Relaxed point defects in CeSn3O8 (P2/c)

Each is one defect in a periodic cell, named by the atoms that it adds and removes. Nearby atoms may have rearranged, and its site needn't be the most stable one. Unless it was free, the lattice is the bulk crystal's, which may come from another functional.

One interstitial H atom (Ce8HO64Sn24, charge +1), loosely relaxed in r2SCAN:
97
Lattice="0 -11.4207 0 9.9947 0 5.7555 0.2576 -5.7104 10.6858" pbc="T T T"
Sn 2.678 -7.726 1.559
Sn 2.598 -1.898 1.604
O 1.266 -11.936 2.273
O 1.538 -6.163 2.313
O 1.441 -8.953 2.707
H 2.311 -5.65 2.694
O 1.444 -3.274 2.716
O 3.917 -10.797 3.296
O 3.804 -5.112 3.269
O 3.722 -7.943 3.359
O 3.702 -2.199 3.374
Sn 5.014 -6.642 4.213
Sn 5.021 -0.909 4.218
Sn 2.659 -9.533 4.279
Sn 2.661 -3.753 4.325
O 1.319 -10.898 4.948
O 1.321 -5.187 4.918
O 6.343 -2.196 5.049
O 6.121 -10.778 5.112
O 6.364 -7.895 5.052
O 6.082 -5.061 5.079
O 1.491 -13.841 5.409
O 1.493 -8.149 5.377
O 8.623 -8.949 5.701
O 8.601 -3.236 5.681
O 3.975 -12.026 5.982
O 3.753 -9.205 6.039
O 3.973 -6.325 5.97
O 8.777 -11.927 6.14
O 3.76 -3.486 6.063
O 8.814 -6.208 6.198
Sn 7.459 -7.601 6.819
Sn 7.438 -1.879 6.808
Sn 5.084 -10.481 6.884
Sn 2.721 -7.594 6.948
Sn 5.088 -4.785 6.878
Sn 2.724 -13.283 6.969
Ce 10.019 -10.207 7.076
Ce 9.976 -4.394 7.05
O 1.392 -11.906 7.637
O 1.391 -6.204 7.601
O 6.424 -9.211 7.723
O 6.431 -3.516 7.712
O 6.187 -12.039 7.775
O 6.196 -6.334 7.773
O 1.55 -14.656 8.059
O 1.551 -8.949 8.062
O 8.691 -2.471 8.344
O 8.694 -8.154 8.383
O 4.042 -10.797 8.65
O 4.047 -5.1 8.636
O 3.828 -13.631 8.711
O 3.823 -7.917 8.705
O 8.839 -10.912 8.816
O 8.893 -5.204 8.824
Sn 5.161 -12.349 9.541
Sn 7.514 -9.53 9.483
Sn 5.155 -6.642 9.543
Sn 7.529 -3.823 9.48
Sn 2.78 -15.26 9.584
Sn 2.782 -9.526 9.614
Ce 10.07 -12.631 9.761
Ce 10.047 -6.958 9.818
O 1.448 -10.897 10.312
O 1.461 -5.215 10.277
O 6.495 -13.624 10.379
O 6.256 -10.798 10.447
O 6.481 -7.92 10.389
O 6.276 -5.103 10.44
O 1.641 -13.892 10.734
O 1.61 -8.171 10.738
O 8.75 -14.665 11.036
O 8.749 -8.948 11.034
O 3.926 -14.987 11.33
O 4.13 -12.079 11.316
O 4.132 -6.36 11.324
O 3.878 -9.231 11.379
O 8.895 -11.917 11.498
O 8.898 -6.221 11.498
Sn 5.246 -16.239 12.219
Sn 7.571 -13.312 12.156
Sn 5.211 -10.506 12.208
Sn 7.563 -7.616 12.158
Ce 10.138 -10.191 12.444
Ce 10.147 -4.462 12.432
O 6.547 -14.931 13.057
O 6.299 -12.042 13.13
O 6.521 -9.226 13.062
O 6.332 -6.342 13.138
O 8.804 -13.871 13.711
O 8.798 -8.179 13.703
O 8.962 -10.916 14.184
O 8.973 -5.192 14.161
Sn 7.643 -15.227 14.831
Sn 7.626 -9.521 14.816
Ce 10.207 -12.645 15.113
Ce 10.206 -6.933 15.086

One interstitial H atom (Ce8HO64Sn24, charge +1), loosely relaxed in HSE06:
97
Lattice="0 -11.4207 0 9.9947 0 5.7555 0.2576 -5.7104 10.6858" pbc="T T T"
Sn 2.68 -7.732 1.555
Sn 2.593 -1.907 1.598
O 1.248 -11.962 2.282
O 1.529 -6.179 2.32
O 1.45 -8.972 2.684
H 2.276 -5.667 2.702
O 1.449 -3.292 2.693
O 3.923 -10.789 3.304
O 3.808 -5.111 3.273
O 3.72 -7.936 3.357
O 3.691 -2.187 3.374
Sn 5.016 -6.641 4.212
Sn 5.019 -0.907 4.22
Sn 2.655 -9.525 4.271
Sn 2.657 -3.752 4.313
O 1.3 -5.165 4.934
O 1.303 -10.872 4.957
O 6.118 -10.77 5.108
O 6.373 -7.885 5.056
O 6.081 -5.056 5.075
O 6.35 -2.186 5.051
O 1.498 -13.826 5.386
O 1.5 -8.124 5.352
O 8.619 -8.965 5.725
O 8.593 -3.257 5.702
O 3.985 -12.035 5.99
O 3.743 -9.216 6.036
O 3.984 -6.338 5.976
O 8.794 -11.951 6.132
O 3.751 -3.501 6.055
O 8.831 -6.229 6.187
Sn 7.465 -7.604 6.827
Sn 7.44 -1.885 6.814
Sn 5.086 -10.479 6.883
Sn 2.718 -7.601 6.94
Sn 5.089 -4.787 6.876
Sn 2.723 -13.292 6.959
Ce 9.973 -4.403 7.05
Ce 10.02 -10.218 7.078
O 1.374 -11.936 7.645
O 1.373 -6.231 7.61
O 6.435 -9.22 7.725
O 6.438 -3.527 7.713
O 6.184 -12.044 7.771
O 6.19 -6.342 7.77
O 1.561 -14.676 8.037
O 1.558 -8.969 8.039
O 8.688 -8.129 8.409
O 8.685 -2.457 8.362
O 4.055 -5.087 8.642
O 3.822 -13.617 8.707
O 4.05 -10.785 8.654
O 3.812 -7.902 8.704
O 8.86 -10.885 8.808
O 8.91 -5.182 8.815
Sn 5.163 -12.346 9.54
Sn 7.518 -9.522 9.489
Sn 5.154 -6.639 9.543
Sn 7.532 -3.818 9.486
Sn 2.78 -15.251 9.579
Sn 2.78 -9.519 9.607
Ce 10.07 -12.617 9.758
Ce 10.04 -6.945 9.827
O 1.427 -10.867 10.318
O 1.444 -5.185 10.286
O 6.503 -13.614 10.381
O 6.252 -10.788 10.443
O 6.487 -7.91 10.391
O 6.27 -5.094 10.438
O 1.653 -13.872 10.714
O 1.616 -8.153 10.717
O 8.744 -8.959 11.052
O 8.744 -3.266 11.058
O 3.918 -14.997 11.334
O 4.138 -12.091 11.316
O 4.135 -6.369 11.328
O 3.87 -9.243 11.376
O 8.915 -11.944 11.487
O 8.912 -6.248 11.488
Sn 5.245 -16.242 12.222
Sn 7.576 -13.32 12.161
Sn 5.207 -10.512 12.206
Sn 7.559 -7.627 12.165
Ce 10.138 -10.203 12.443
Ce 10.152 -4.469 12.436
O 6.557 -14.944 13.06
O 6.296 -12.051 13.124
O 6.525 -9.24 13.062
O 6.323 -6.353 13.133
O 8.799 -13.85 13.734
O 8.785 -8.159 13.723
O 8.98 -10.89 14.174
O 8.991 -5.164 14.15
Sn 7.649 -15.218 14.839
Sn 7.626 -9.514 14.821
Ce 10.209 -12.631 15.117
Ce 10.205 -6.92 15.085

One interstitial H atom (Ce8HO64Sn24, atomic moments summing to 1 μB), loosely relaxed in HSE06:
97
Lattice="0 -11.4207 0 9.9947 0 5.7555 0.2576 -5.7104 10.6858" pbc="T T T"
Sn 2.685 -7.73 1.548
Sn 2.586 -1.904 1.601
O 1.247 -11.956 2.278
O 1.567 -6.15 2.256
O 1.48 -8.998 2.671
H 2.303 -5.631 2.654
O 1.452 -3.282 2.701
O 3.927 -10.783 3.305
O 3.839 -5.089 3.281
O 3.714 -7.926 3.363
O 3.697 -2.181 3.369
Sn 5.015 -6.634 4.211
Sn 5.02 -0.906 4.219
Sn 2.664 -9.533 4.288
Sn 2.664 -3.736 4.321
O 1.307 -10.892 4.948
O 6.366 -7.892 5.041
O 1.358 -5.113 4.986
O 6.349 -2.187 5.047
O 6.122 -10.779 5.106
O 6.089 -5.058 5.079
O 1.518 -13.79 5.378
O 1.527 -8.218 5.421
O 8.613 -8.974 5.7
O 8.586 -3.257 5.703
O 3.986 -12.044 5.991
O 3.783 -9.224 6.04
O 3.992 -6.346 5.983
O 8.789 -11.948 6.134
O 3.773 -3.486 6.057
O 8.819 -6.249 6.171
Sn 7.452 -7.625 6.812
Sn 7.438 -1.883 6.808
Sn 5.085 -10.495 6.885
Sn 5.089 -4.788 6.877
Sn 2.716 -13.297 6.965
Sn 2.729 -7.622 6.951
Ce 10.003 -10.214 7.079
Ce 9.966 -4.408 7.059
O 1.378 -11.935 7.645
O 1.39 -6.254 7.629
O 6.399 -9.229 7.723
O 6.418 -3.511 7.712
O 6.179 -12.051 7.774
O 6.188 -6.348 7.763
O 1.561 -14.686 8.03
O 1.565 -8.983 8.062
O 8.665 -8.221 8.334
O 8.667 -2.418 8.361
O 4.052 -5.09 8.641
O 3.818 -13.619 8.712
O 4.043 -10.795 8.66
O 3.819 -7.911 8.717
O 8.862 -5.11 8.739
O 8.854 -10.9 8.815
Sn 5.156 -12.345 9.542
Sn 7.513 -9.525 9.48
Sn 5.159 -6.638 9.542
Sn 7.523 -3.797 9.479
Sn 2.768 -15.254 9.575
Sn 2.774 -9.53 9.619
Ce 10.071 -12.626 9.763
Ce 10.058 -6.984 9.789
O 1.418 -10.875 10.307
O 1.449 -5.188 10.297
O 6.492 -13.607 10.386
O 6.247 -10.785 10.438
O 6.496 -7.9 10.386
O 6.256 -5.08 10.427
O 1.653 -13.872 10.712
O 1.621 -8.152 10.721
O 8.743 -14.657 11.036
O 8.716 -8.994 11.074
O 3.924 -14.995 11.325
O 4.152 -12.089 11.321
O 4.135 -6.371 11.328
O 3.871 -9.245 11.383
O 8.915 -11.933 11.491
O 8.857 -6.178 11.577
Sn 5.245 -16.243 12.217
Sn 7.585 -13.315 12.157
Sn 5.221 -10.503 12.209
Sn 7.58 -7.601 12.168
Ce 10.152 -10.194 12.438
Ce 10.122 -4.518 12.404
O 6.557 -14.945 13.051
O 6.302 -12.05 13.124
O 6.527 -9.224 13.064
O 6.308 -6.353 13.136
O 8.792 -13.85 13.729
O 8.793 -8.166 13.732
O 8.978 -10.893 14.169
O 9.001 -5.175 14.186
Sn 7.652 -15.23 14.826
Sn 7.633 -9.516 14.816
Ce 10.207 -12.632 15.109
Ce 10.208 -6.919 15.085
